Relaxed structures from a DFT study of these cases:
- Mo(CO)6 adsorbed on a full inhibitor layer of methanesulfonic acid (bound by MeSO3H + OH* → CH3SO3* + H2O; 3.4 per nm²), less one molecule per cell, on amorphous SiO2 with 4.1 OH per nm²
- the reaction Mo(CO)6 → Mo(CO)5* + CO at a full inhibitor layer of methanesulfonic acid (bound by MeSO3H + OH* → CH3SO3* + H2O; 3.4 per nm²), less one molecule per cell, on amorphous SiO2 with 4.1 OH per nm²
- the reaction [CH3O3S]* + Mo(CO)6 → [CH3O3S]Mo(CO)5* + CO at a full inhibitor layer of methanesulfonic acid (bound by MeSO3H + OH* → CH3SO3* + H2O; 3.4 per nm²), less one molecule per cell, on amorphous SiO2 with 4.1 OH per nm²
- the reaction [CH3O3S]* + Mo(CO)6 → [CH3O3S]Mo(CO)5* + CO at a full inhibitor layer of methanesulfonic acid (bound by MeSO3H + OH* → CH3SO3* + H2O; 3.4 per nm²) on amorphous SiO2 with 4.1 OH per nm²
- Mo(CO)6 adsorbed on a full inhibitor layer of methanesulfonic acid (bound by MeSO3H + OH* → CH3SO3* + H2O; 3.4 per nm²) on amorphous SiO2 with 4.1 OH per nm²
- the reaction Mo(CO)6 → Mo(CO)5* + CO at a full inhibitor layer of methanesulfonic acid (bound by MeSO3H + OH* → CH3SO3* + H2O; 3.4 per nm²) on amorphous SiO2 with 4.1 OH per nm²

They can include metastable forms and reference structures, such as a clean host or a free molecule. Learned potentials proposed many of the starting structures, and made any amorphous part.

A slab (C11H22MoO76S5Si29), relaxed in r2SCAN+rVV10 with the first 34 atoms held:
144
Lattice="12.0481 0 0 -0.1842 12.0409 0 0 0 30" pbc="T T F"
H 6.495 8.504 6
H 1.397 2.37 6.221
H 5.891 4.253 6.189
H 11.44 11.547 6.236
O 0.269 11.591 6.618
O 0.771 2.226 6.933
O 8.161 3.645 7.092
H 10.633 4.226 7.212
Si 6.606 3.958 7.436
Si 6.571 8.685 7.449
Si 0.771 0.764 7.654
O 7.192 10.182 7.744
H 2.94 4.14 7.884
Si 9.444 3.98 8.027
O 5.941 2.668 8.148
O 7.549 7.546 8.092
O 5.076 8.57 8.086
O 2.237 0.405 8.21
O 6.488 5.182 8.481
O 9.145 0.083 8.704
O 11.695 0.874 8.784
O 9.067 5.368 8.81
O 3.884 10.753 8.875
O 9.703 2.679 8.951
Si 7.654 6.183 8.968
Si 7.948 10.878 9.001
Si 3.326 0.06 9.346
Si 10.2 1.178 9.301
Si 4.285 9.267 9.312
O 8.806 9.659 9.647
O 2.968 8.441 9.835
O 6.863 11.426 10.101
O 5.329 9.28 10.562
O 2.308 11.819 10.685
Si 3.015 4.297 9.329
O 3.044 5.893 9.455
O 4.475 1.159 9.658
Si 5.358 2.512 9.656
O 4.376 3.737 9.995
O 1.797 3.613 10.154
O 7.329 6.436 10.525
Si 2.864 7.02 10.566
O 6.549 2.633 10.757
O 10.324 1.099 10.907
O 1.405 6.779 11.24
Si 9.192 9.476 11.222
O 10.666 10.025 11.508
O 11.73 3.267 11.552
O 4.131 7.034 11.592
Si 1.299 3.308 11.668
O 9.024 7.957 11.739
Si 7.1 11.483 11.711
O 9.037 3.17 11.801
Si 10.454 2.358 11.932
Si 4.977 8.402 11.927
Si 7.588 2.451 11.979
Si 7.681 7.076 11.959
Si 1.996 0.288 12.135
O 7.911 0.873 12.075
O 8.165 10.356 12.096
O 1.975 1.927 12.211
O 0.294 11.848 12.304
O 6.426 7.961 12.481
O 1.683 4.58 12.642
Si 1.148 6.121 12.699
O 5.86 11.292 12.74
Si 11.412 10.646 12.8
O 3.998 9.25 12.883
O 7.96 5.922 13.055
O 2.745 11.576 13.219
O 11.663 6.152 13.261
O 0.257 9.406 13.332
O 10.758 1.821 13.42
O 6.985 2.846 13.438
O 1.896 7.175 13.695
H 5.283 5.246 13.775
O 10.342 11.277 13.879
Si 3.342 10.267 13.965
Si 1.131 8.483 14.332
Si 5.874 11.366 14.376
Si 10.21 0.727 14.467
Si 8.481 5.673 14.558
O 9.051 4.168 14.705
O 8.696 1.171 14.77
Si 7.299 1.969 14.782
C 4.866 5.259 14.781
H 3.842 5.63 14.757
Si 11.271 6.514 14.807
O 6.151 0.841 14.876
O 9.689 6.685 14.944
O 2.289 9.445 14.897
O 7.132 10.455 14.899
O 4.51 10.763 14.953
O 5.635 7.714 15.171
O 1.101 -0.001 15.27
H 4.913 4.283 15.259
O 0.018 7.831 15.331
H 9.485 3.98 15.562
O 7.257 5.904 15.63
O 11.835 5.209 15.665
S 5.763 6.415 15.759
O 10.98 0.893 15.92
O 7.107 2.915 16.11
H 11.004 10.125 16.127
O 8.368 8.816 16.167
S 7.767 10.101 16.319
S 0.245 0.154 16.414
O 2.489 6.818 16.651
O 8.589 11.208 16.709
H 1.014 3.072 16.814
C 11.531 10.623 16.936
H 5.684 9.272 16.998
O 10.376 3.962 17.144
O 5.438 6.253 17.143
S 11.539 4.817 17.174
H 0.376 10.065 17.217
O 4.945 2.995 17.257
C 6.376 10.015 17.39
S 6.302 2.595 17.466
C 0.927 3.883 17.53
H 1.786 4.547 17.492
H 5.933 11.007 17.47
O 0.712 0.878 17.551
C 2.513 7.325 17.677
H 10.869 10.761 17.786
O 6.594 1.255 17.872
O 11.494 6.002 17.973
O 3.134 10.986 18.062
H 6.925 4.742 18.162
H 6.778 9.704 18.354
H 0.793 3.468 18.528
H 8.186 3.502 18.518
C 7.124 3.734 18.521
C 2.923 10.005 18.606
H 6.693 3.589 19.511
Mo 2.553 8.193 19.52
C 0.519 8.512 19.505
O 11.441 8.681 19.566
C 4.569 7.831 19.702
O 5.679 7.633 19.873
C 2.166 6.342 20.311
O 1.939 5.295 20.705
C 2.609 9.063 21.387
O 2.647 9.549 22.418

A slab (C11H22MoO76S5Si29), relaxed in r2SCAN+rVV10 with the first 34 atoms held:
144
Lattice="12.0481 0 0 -0.1842 12.0409 0 0 0 30" pbc="T T F"
H 6.495 8.504 6
H 1.397 2.37 6.221
H 5.891 4.253 6.189
H 11.44 11.547 6.235
O 0.269 11.591 6.618
O 0.771 2.226 6.933
O 8.161 3.645 7.092
H 10.633 4.226 7.212
Si 6.606 3.958 7.436
Si 6.571 8.685 7.449
Si 0.771 0.764 7.654
O 7.192 10.182 7.744
H 2.94 4.14 7.884
Si 9.444 3.98 8.027
O 5.941 2.668 8.148
O 7.549 7.546 8.092
O 5.076 8.57 8.086
O 2.237 0.405 8.21
O 6.488 5.182 8.481
O 9.145 0.083 8.704
O 11.695 0.874 8.784
O 9.067 5.368 8.81
O 3.884 10.753 8.875
O 9.703 2.679 8.951
Si 7.654 6.183 8.968
Si 7.948 10.878 9.001
Si 3.326 0.06 9.346
Si 10.2 1.178 9.301
Si 4.285 9.267 9.312
O 8.806 9.659 9.647
O 2.968 8.441 9.835
O 6.863 11.426 10.101
O 5.329 9.28 10.562
O 2.308 11.819 10.685
Si 3.013 4.303 9.329
O 3.012 5.896 9.476
O 4.467 1.166 9.66
Si 5.355 2.517 9.655
O 4.378 3.748 9.99
O 1.802 3.595 10.143
O 7.328 6.44 10.524
Si 2.845 7.028 10.586
O 6.546 2.633 10.752
O 10.332 1.11 10.905
Si 9.193 9.487 11.227
O 1.397 6.778 11.289
O 11.733 3.289 11.541
O 10.659 10.044 11.542
O 4.122 7.04 11.602
Si 1.302 3.312 11.658
O 9.024 7.964 11.735
Si 7.103 11.496 11.709
O 9.033 3.19 11.779
Si 10.45 2.382 11.913
Si 4.976 8.407 11.925
Si 7.588 2.464 11.973
Si 7.68 7.084 11.957
Si 1.995 0.277 12.134
O 7.92 0.887 12.075
O 8.159 10.363 12.094
O 1.964 1.921 12.208
O 0.301 11.844 12.361
O 6.423 7.965 12.481
O 1.721 4.565 12.642
O 5.856 11.314 12.728
Si 1.173 6.105 12.755
O 3.992 9.279 12.855
Si 11.393 10.65 12.854
O 7.957 5.932 13.052
O 2.729 11.605 13.264
O 10.749 1.852 13.398
O 6.982 2.87 13.425
O 11.721 6.042 13.397
O 0.232 9.399 13.37
O 1.907 7.187 13.727
H 5.231 5.365 13.798
O 10.328 11.327 13.903
Si 3.359 10.272 13.966
Si 1.129 8.495 14.369
Si 5.899 11.382 14.367
Si 10.209 0.779 14.478
H 1.454 1.811 14.528
Si 8.462 5.715 14.566
O 8.703 1.241 14.8
Si 7.289 2.007 14.779
O 8.994 4.197 14.751
C 4.835 5.373 14.813
H 3.812 5.75 14.815
O 6.152 0.865 14.853
Si 11.274 6.504 14.903
O 9.691 6.708 14.925
O 2.317 9.444 14.891
O 7.181 10.51 14.867
O 4.539 10.765 14.939
O 5.638 7.819 15.176
H 4.888 4.394 15.284
O 0.045 7.819 15.379
C 1.479 1.916 15.609
O 7.239 5.987 15.628
H 9.337 4.031 15.651
O 0.589 11.452 15.735
S 5.757 6.524 15.775
O 11.06 1.107 15.857
H 1.115 2.9 15.895
O 11.706 5.248 15.928
H 2.488 1.752 15.991
O 7.042 2.94 16.113
O 8.428 8.824 16.06
S 0.454 0.675 16.331
S 7.897 10.13 16.254
O 8.775 11.211 16.584
O 2.482 6.837 16.792
H 5.838 9.349 17.041
O 4.793 2.908 17.088
O 5.445 6.377 17.163
O 9.977 4.28 17.343
S 6.152 2.578 17.403
S 11.143 5.128 17.417
C 6.56 10.082 17.396
O 3.222 11.532 17.448
H 6.137 11.081 17.489
C 2.347 7.664 17.577
O 0.473 0.824 17.751
O 6.473 1.251 17.831
O 11.131 9.616 17.922
H 0.368 3.21 17.955
H 1.336 4.74 17.995
O 11.013 6.441 17.963
C 2.79 10.618 17.977
C 0.387 4.262 18.232
H 6.629 4.746 18.152
C 0.132 9.41 18.303
H 6.996 9.767 18.343
C 6.826 3.744 18.525
H 7.891 3.546 18.62
Mo 2.032 9.03 19.053
H 0.171 4.367 19.295
H 6.311 3.577 19.47
C 3.91 8.66 19.772
C 1.26 7.499 20.166
O 4.968 8.462 20.159
C 1.654 10.343 20.595
O 0.834 6.628 20.774
O 1.44 11.062 21.455

A slab (C11H22MoO76S5Si29), relaxed in r2SCAN+rVV10 with the first 34 atoms held:
144
Lattice="12.0481 0 0 -0.1842 12.0409 0 0 0 30" pbc="T T F"
H 6.495 8.504 6
H 1.397 2.37 6.221
H 5.891 4.253 6.189
H 11.44 11.547 6.236
O 0.269 11.591 6.618
O 0.771 2.226 6.933
O 8.161 3.645 7.092
H 10.633 4.226 7.212
Si 6.606 3.958 7.436
Si 6.571 8.685 7.449
Si 0.771 0.764 7.654
O 7.192 10.182 7.744
H 2.94 4.14 7.884
Si 9.444 3.98 8.027
O 5.941 2.668 8.148
O 7.549 7.546 8.092
O 5.076 8.57 8.086
O 2.237 0.405 8.21
O 6.488 5.182 8.481
O 9.145 0.083 8.704
O 11.695 0.874 8.784
O 9.067 5.368 8.81
O 3.884 10.753 8.875
O 9.703 2.679 8.951
Si 7.654 6.183 8.968
Si 7.948 10.878 9.001
Si 3.326 0.06 9.346
Si 10.2 1.178 9.301
Si 4.285 9.267 9.312
O 8.806 9.659 9.647
O 2.968 8.441 9.835
O 6.863 11.426 10.101
O 5.329 9.28 10.562
O 2.308 11.819 10.685
Si 3.014 4.297 9.33
O 3.04 5.893 9.458
O 4.475 1.16 9.658
Si 5.358 2.513 9.656
O 4.376 3.738 9.994
O 1.797 3.611 10.154
O 7.329 6.436 10.525
Si 2.862 7.021 10.568
O 6.549 2.633 10.757
O 10.325 1.1 10.907
O 1.405 6.781 11.247
Si 9.192 9.477 11.222
O 10.665 10.025 11.509
O 11.731 3.269 11.553
O 4.131 7.034 11.592
Si 1.3 3.308 11.669
O 9.024 7.957 11.738
Si 7.101 11.484 11.711
O 9.038 3.171 11.8
Si 10.454 2.359 11.931
Si 4.978 8.402 11.927
Si 7.589 2.452 11.979
Si 7.681 7.076 11.959
Si 1.996 0.288 12.135
O 7.913 0.874 12.075
O 8.165 10.357 12.096
O 1.975 1.926 12.212
O 0.295 11.847 12.303
O 6.427 7.961 12.481
O 1.688 4.579 12.642
Si 1.151 6.12 12.706
O 5.86 11.293 12.74
Si 11.412 10.646 12.801
O 3.999 9.251 12.883
O 7.96 5.923 13.055
O 2.747 11.577 13.218
O 11.669 6.142 13.275
O 0.258 9.406 13.332
O 10.756 1.822 13.419
O 6.987 2.847 13.438
O 1.898 7.175 13.701
H 5.28 5.248 13.779
O 10.342 11.278 13.88
Si 3.344 10.268 13.965
Si 1.133 8.485 14.333
Si 5.876 11.368 14.376
Si 10.21 0.728 14.466
Si 8.48 5.679 14.559
O 9.05 4.175 14.711
O 8.697 1.173 14.774
Si 7.299 1.971 14.783
C 4.864 5.262 14.786
H 3.84 5.633 14.763
Si 11.271 6.517 14.816
O 6.151 0.843 14.877
O 9.688 6.693 14.941
O 2.291 9.447 14.898
O 7.135 10.459 14.899
O 4.511 10.764 14.953
O 5.63 7.719 15.17
O 0.909 12.035 15.248
H 4.913 4.287 15.267
O 0.019 7.835 15.333
H 9.472 3.99 15.574
O 7.255 5.912 15.63
O 11.822 5.218 15.696
S 5.761 6.421 15.761
O 10.983 0.9 15.917
O 7.107 2.918 16.11
O 8.355 8.811 16.172
H 11.013 10.137 16.163
S 7.765 10.101 16.321
S 0.256 0.17 16.402
O 2.488 6.839 16.668
O 8.597 11.201 16.71
H 0.95 3.084 16.982
H 5.674 9.291 16.993
C 11.549 10.648 16.959
O 5.438 6.261 17.145
O 10.333 4.012 17.181
S 11.494 4.87 17.21
H 0.396 10.094 17.238
O 4.945 2.99 17.259
C 6.37 10.028 17.387
O 0.741 0.913 17.519
S 6.304 2.597 17.467
H 5.935 11.024 17.463
C 0.87 3.949 17.634
H 1.737 4.599 17.552
C 2.524 7.345 17.695
H 10.896 10.8 17.814
O 6.602 1.258 17.874
O 11.43 6.081 17.969
O 3.156 11.008 18.077
H 6.915 4.747 18.163
H 6.765 9.716 18.354
H 8.184 3.515 18.517
C 7.12 3.74 18.521
C 2.95 10.026 18.621
H 0.729 3.615 18.66
H 6.692 3.591 19.512
Mo 2.581 8.215 19.539
C 0.549 8.546 19.541
O 11.474 8.728 19.613
C 4.595 7.836 19.706
O 5.705 7.63 19.872
C 2.187 6.374 20.346
O 1.956 5.332 20.754
C 2.66 9.088 21.401
O 2.707 9.575 22.432

A slab (C5H22O70S5Si29), relaxed in r2SCAN+rVV10 with the first 34 atoms held:
131
Lattice="12.0481 0 0 -0.1842 12.0409 0 0 0 27.5" pbc="T T F"
H 6.495 8.504 6
H 1.397 2.37 6.221
H 5.891 4.253 6.189
H 11.44 11.547 6.235
O 0.269 11.591 6.618
O 0.771 2.226 6.933
O 8.161 3.645 7.092
H 10.633 4.226 7.212
Si 6.606 3.958 7.436
Si 6.571 8.685 7.449
Si 0.771 0.764 7.654
O 7.192 10.182 7.743
H 2.94 4.14 7.884
Si 9.444 3.98 8.027
O 5.941 2.668 8.148
O 7.549 7.546 8.092
O 5.076 8.57 8.086
O 2.237 0.405 8.21
O 6.488 5.182 8.481
O 9.145 0.083 8.704
O 11.695 0.874 8.784
O 9.067 5.368 8.81
O 3.884 10.753 8.875
O 9.703 2.679 8.951
Si 7.654 6.183 8.968
Si 7.948 10.878 9
Si 3.326 0.06 9.347
Si 10.2 1.178 9.301
Si 4.285 9.267 9.312
O 8.806 9.659 9.647
O 2.968 8.441 9.835
O 6.863 11.426 10.101
O 5.329 9.28 10.562
O 2.308 11.819 10.685
Si 3.014 4.299 9.332
O 3.033 5.894 9.469
O 4.47 1.161 9.658
Si 5.357 2.512 9.656
O 4.379 3.741 9.993
O 1.801 3.608 10.157
O 7.328 6.435 10.526
Si 2.862 7.025 10.577
O 6.542 2.618 10.764
O 10.334 1.104 10.904
Si 9.2 9.47 11.216
O 1.412 6.796 11.269
O 11.724 3.287 11.543
O 10.678 10.013 11.49
O 4.135 7.037 11.598
Si 1.292 3.317 11.671
O 9.03 7.951 11.734
Si 7.113 11.481 11.709
O 9.029 3.178 11.78
Si 10.449 2.373 11.917
Si 4.982 8.405 11.926
Si 7.592 2.443 11.977
Si 7.683 7.077 11.958
Si 1.996 0.284 12.138
O 7.934 0.868 12.075
O 8.17 10.347 12.089
O 1.952 1.923 12.212
O 0.309 11.819 12.363
O 6.432 7.969 12.479
O 1.684 4.584 12.647
Si 1.155 6.132 12.727
O 5.872 11.303 12.741
Si 11.398 10.611 12.809
O 4 9.271 12.864
O 7.957 5.927 13.058
O 11.668 6.148 13.281
O 0.221 9.36 13.347
O 2.734 11.601 13.258
O 10.745 1.835 13.4
O 6.996 2.823 13.443
O 1.895 7.175 13.739
H 5.273 5.21 13.776
O 10.295 11.277 13.822
Si 3.353 10.27 13.964
Si 10.231 0.717 14.439
Si 1.114 8.491 14.38
Si 5.9 11.357 14.376
Si 8.479 5.667 14.558
O 9.043 4.157 14.681
O 8.736 1.179 14.818
Si 7.329 1.961 14.791
C 4.862 5.228 14.784
H 3.834 5.591 14.758
Si 11.275 6.498 14.831
O 6.191 0.823 14.903
O 2.297 9.456 14.885
O 7.166 10.446 14.878
O 4.532 10.757 14.946
O 9.692 6.663 14.962
O 5.626 7.69 15.141
H 4.92 4.256 15.269
O 0.041 7.784 15.384
H 9.498 3.936 15.517
O 7.249 5.886 15.629
O 11.816 5.158 15.663
S 5.754 6.402 15.75
O 11.146 0.914 15.794
O -0.026 10.74 16.021
O 7.117 2.929 16.103
O 8.307 8.723 16.133
S 7.809 10.048 16.284
S 0.168 0.027 16.552
O 1.391 0.772 16.551
O 8.716 11.098 16.648
H 1.111 3.043 16.816
H 5.691 9.359 17.001
O 10.438 3.741 17.068
S 11.518 4.701 17.146
O 5.418 6.252 17.132
O 5.015 2.898 17.355
H 1.785 4.592 17.447
C 6.432 10.061 17.378
S 6.404 2.592 17.498
C 0.972 3.87 17.51
H 6.05 11.078 17.458
O 6.805 1.281 17.914
O 11.349 5.844 17.983
H 6.913 4.787 18.131
H 10.369 11.572 18.111
C 11.518 0.03 18.165
H 6.822 9.73 18.34
H 8.273 3.64 18.44
H 11.409 1.064 18.484
H 0.882 3.498 18.529
C 7.198 3.801 18.494
H -0.019 11.533 18.806
H 6.828 3.644 19.506

A slab (C11H22MoO76S5Si29), relaxed in r2SCAN+rVV10 with the first 34 atoms held:
144
Lattice="12.0481 0 0 -0.1842 12.0409 0 0 0 30" pbc="T T F"
H 6.495 8.504 6
H 1.397 2.37 6.221
H 5.891 4.253 6.189
H 11.44 11.547 6.235
O 0.269 11.591 6.618
O 0.771 2.226 6.933
O 8.161 3.645 7.092
H 10.633 4.226 7.212
Si 6.606 3.958 7.436
Si 6.571 8.685 7.449
Si 0.771 0.764 7.654
O 7.192 10.182 7.744
H 2.94 4.14 7.884
Si 9.444 3.98 8.027
O 5.941 2.668 8.148
O 7.549 7.546 8.092
O 5.076 8.57 8.086
O 2.237 0.405 8.21
O 6.488 5.182 8.481
O 9.145 0.083 8.704
O 11.695 0.874 8.784
O 9.067 5.368 8.81
O 3.884 10.753 8.875
O 9.703 2.679 8.951
Si 7.654 6.183 8.968
Si 7.948 10.878 9.001
Si 3.326 0.06 9.346
Si 10.2 1.178 9.301
Si 4.285 9.267 9.312
O 8.806 9.659 9.647
O 2.968 8.441 9.835
O 6.863 11.426 10.101
O 5.329 9.28 10.562
O 2.308 11.819 10.685
Si 3.021 4.303 9.33
O 3.046 5.897 9.475
O 4.469 1.161 9.657
Si 5.358 2.509 9.658
O 4.383 3.741 9.994
O 1.804 3.618 10.15
O 7.305 6.434 10.52
Si 2.855 7.029 10.579
O 6.526 2.599 10.786
O 10.322 1.106 10.906
O 1.394 6.807 11.247
Si 9.211 9.463 11.207
O 10.686 10.025 11.445
O 11.701 3.301 11.482
O 4.121 7.048 11.61
Si 1.266 3.33 11.653
O 9.051 7.932 11.672
Si 7.101 11.449 11.715
O 8.995 3.15 11.807
Si 10.442 2.384 11.911
Si 7.709 7.073 11.941
Si 4.993 8.401 11.931
Si 7.566 2.4 12.007
Si 2.009 0.305 12.132
O 7.92 0.831 12.083
O 8.162 10.317 12.083
O 1.95 1.946 12.206
O 0.329 11.833 12.318
O 6.439 7.936 12.489
O 1.622 4.603 12.636
Si 1.089 6.152 12.699
Si 11.405 10.637 12.756
O 5.886 11.241 12.786
O 4.029 9.274 12.892
O 8.044 5.904 13.002
H 5.415 5.295 13.227
O 11.585 6.192 13.219
O 0.224 9.391 13.304
O 2.751 11.618 13.262
O 10.813 1.894 13.393
O 6.936 2.728 13.476
O 1.822 7.181 13.73
O 10.32 11.36 13.718
Si 3.326 10.263 13.963
H 3.88 5.322 14.133
C 4.934 5.043 14.169
Si 10.291 0.758 14.418
H 5.048 3.992 14.415
Si 1.054 8.505 14.366
O 9.047 8.983 14.431
Si 5.938 11.222 14.424
Si 8.486 5.527 14.499
O 9.045 4.019 14.572
O 8.805 1.228 14.786
Si 7.364 1.911 14.835
Si 11.262 6.475 14.801
O 2.254 9.462 14.866
O 6.353 0.652 14.984
O 6.95 10.057 14.959
O 4.497 10.734 15.001
O 9.684 6.451 15.098
O 5.412 7.398 15.19
H 9.624 3.82 15.339
O -0.068 7.824 15.335
O -0.034 5.182 15.537
O 7.168 5.722 15.467
S 5.596 6.007 15.481
S 8.402 9.705 15.48
O 11.224 0.933 15.755
O -0.155 10.691 16.014
O 8.974 10.907 16.005
O 7.056 2.879 16.122
H 1.205 2.901 16.481
H 7.378 7.867 16.516
O 3.814 1.845 16.665
O 5.125 5.474 16.718
S 11.859 11.969 16.659
O 10.596 3.667 16.784
C 8.082 8.63 16.824
O 1.231 0.596 16.933
C 4.046 0.784 17.012
S 11.7 4.58 16.966
O 2.404 7.034 16.961
H 9.051 8.193 17.071
C 1.118 3.669 17.246
H 1.968 4.346 17.239
Mo 4.347 10.876 17.555
O 8.584 1.843 17.734
S 7.399 2.64 17.685
H 8.611 4.657 17.693
H 7.701 9.212 17.656
C 2.444 10.206 17.817
O 11.542 5.646 17.904
H 9.915 11.536 17.91
C 4.926 9.004 18.046
C 6.276 11.306 18
H 6.849 4.884 18.052
C 2.439 6.803 18.064
C 10.902 11.932 18.129
H 1.014 3.199 18.223
C 7.737 4.278 18.215
O 1.463 9.778 18.23
O 6.205 2.195 18.325
O 5.309 7.989 18.425
H 11.008 0.913 18.494
O 7.296 11.389 18.524
H 11.45 11.3 18.825
H 7.95 4.183 19.279
C 4.154 11.298 19.433
O 4.034 11.554 20.55

A slab (C10H22MoO75S5Si29), relaxed in r2SCAN+rVV10 with the first 34 atoms held:
142
Lattice="12.0481 0 0 -0.1842 12.0409 0 0 0 30" pbc="T T F"
H 6.495 8.504 6
H 1.397 2.37 6.221
H 5.891 4.253 6.189
H 11.44 11.547 6.235
O 0.269 11.591 6.618
O 0.771 2.226 6.933
O 8.161 3.645 7.092
H 10.633 4.226 7.212
Si 6.606 3.958 7.436
Si 6.571 8.685 7.449
Si 0.771 0.764 7.654
O 7.192 10.182 7.744
H 2.94 4.14 7.884
Si 9.444 3.98 8.027
O 5.941 2.668 8.148
O 7.549 7.546 8.092
O 5.076 8.57 8.086
O 2.237 0.405 8.21
O 6.488 5.182 8.481
O 9.145 0.083 8.704
O 11.695 0.874 8.784
O 9.067 5.368 8.81
O 3.884 10.753 8.875
O 9.703 2.679 8.951
Si 7.654 6.183 8.968
Si 7.948 10.878 9.001
Si 3.326 0.06 9.346
Si 10.2 1.178 9.301
Si 4.285 9.267 9.312
O 8.806 9.659 9.647
O 2.968 8.441 9.835
O 6.863 11.426 10.101
O 5.329 9.28 10.562
O 2.308 11.819 10.685
Si 3.016 4.304 9.33
O 3.036 5.897 9.477
O 4.469 1.162 9.657
Si 5.356 2.511 9.657
O 4.38 3.743 9.993
O 1.8 3.617 10.15
O 7.311 6.432 10.522
Si 2.853 7.03 10.581
O 6.523 2.607 10.785
O 10.32 1.107 10.906
Si 9.21 9.468 11.209
O 1.393 6.811 11.257
O 10.682 10.036 11.45
O 11.701 3.298 11.488
O 4.123 7.046 11.608
Si 1.267 3.329 11.655
O 9.055 7.936 11.674
Si 7.1 11.452 11.715
O 8.994 3.157 11.801
Si 10.437 2.385 11.911
Si 7.716 7.072 11.943
Si 4.997 8.397 11.929
Si 7.565 2.408 12.003
Si 2.01 0.307 12.132
O 7.915 0.838 12.079
O 8.162 10.322 12.085
O 1.956 1.947 12.205
O 0.328 11.843 12.319
O 6.444 7.934 12.486
O 1.624 4.603 12.636
Si 1.09 6.149 12.707
Si 11.405 10.646 12.759
O 5.887 11.244 12.788
O 4.031 9.272 12.885
O 8.054 5.902 13.004
H 5.443 5.277 13.208
O 11.59 6.188 13.239
O 0.229 9.397 13.295
O 2.752 11.616 13.259
O 10.793 1.895 13.395
O 6.941 2.743 13.474
O 1.825 7.178 13.738
O 10.328 11.363 13.735
Si 3.33 10.262 13.955
C 4.944 5.039 14.144
H 3.894 5.325 14.088
Si 10.276 0.762 14.425
H 5.045 3.99 14.402
Si 1.057 8.511 14.357
O 9.034 8.981 14.435
Si 5.934 11.235 14.426
Si 8.492 5.531 14.505
O 9.061 4.025 14.594
O 8.777 1.202 14.776
Si 7.349 1.915 14.831
Si 11.263 6.491 14.818
O 2.262 9.455 14.859
O 6.317 0.674 14.976
O 6.964 10.097 14.975
O 4.498 10.727 14.997
O 9.682 6.467 15.099
O 5.416 7.399 15.157
O -0.063 7.845 15.338
H 9.636 3.83 15.363
O 7.165 5.719 15.463
S 5.593 6.009 15.459
S 8.406 9.706 15.493
O -0.04 5.214 15.585
O 11.173 0.981 15.776
O -0.035 10.817 15.992
O 9.013 10.885 16.03
O 7.056 2.884 16.12
H 7.331 7.886 16.505
S 0.019 0.034 16.666
O 3.818 1.842 16.669
O 5.105 5.486 16.692
H 1.351 3.153 16.804
C 8.052 8.627 16.826
O 10.644 3.677 16.86
O 1.199 0.788 16.962
C 4.016 0.77 17.005
S 11.651 4.695 17.04
H 9.007 8.163 17.078
C 1.125 3.962 17.496
H 1.894 4.733 17.496
Mo 4.297 10.853 17.536
O 8.584 1.845 17.73
S 7.395 2.637 17.682
H 8.6 4.661 17.7
H 7.678 9.213 17.658
C 2.408 10.116 17.751
O 11.336 5.816 17.872
H 9.977 11.476 17.908
H 6.834 4.88 18.043
C 4.855 8.971 18.026
C 6.218 11.29 17.994
O 1.447 9.616 18.129
C 10.933 11.936 18.134
C 7.723 4.278 18.215
O 6.202 2.187 18.319
O 5.201 7.948 18.417
H 10.969 0.901 18.521
H 0.988 3.559 18.498
O 7.243 11.382 18.509
H 11.525 11.329 18.817
H 7.928 4.185 19.281
C 4.068 11.258 19.414
O 3.928 11.503 20.532
